Relaxed crystal structures

TaMo2O6 (P42/mnm), relaxed in HSE06:
{"group": "P4_2/mnm", "cell": {"a": 4.78, "c": 9.144}, "sites": [["Ta", "2a", 0, 0, 0], ["Mo", "4e", 0, 0, 0.3372], ["O", "4f", 0.2911, 0.2911, 0], ["O", "8j", 0.3025, 0.3025, 0.3385]]}

TaMo2O6 (P42/mnm), no spin, relaxed in HSE06:
{"group": "P4_2/mnm", "cell": {"a": 4.888, "c": 8.495}, "sites": [["Ta", "2a", 0, 0, 0], ["Mo", "4e", 0, 0, 0.3562], ["O", "4f", 0.279, 0.279, 0], ["O", "8j", 0.2992, 0.2992, 0.3316]]}
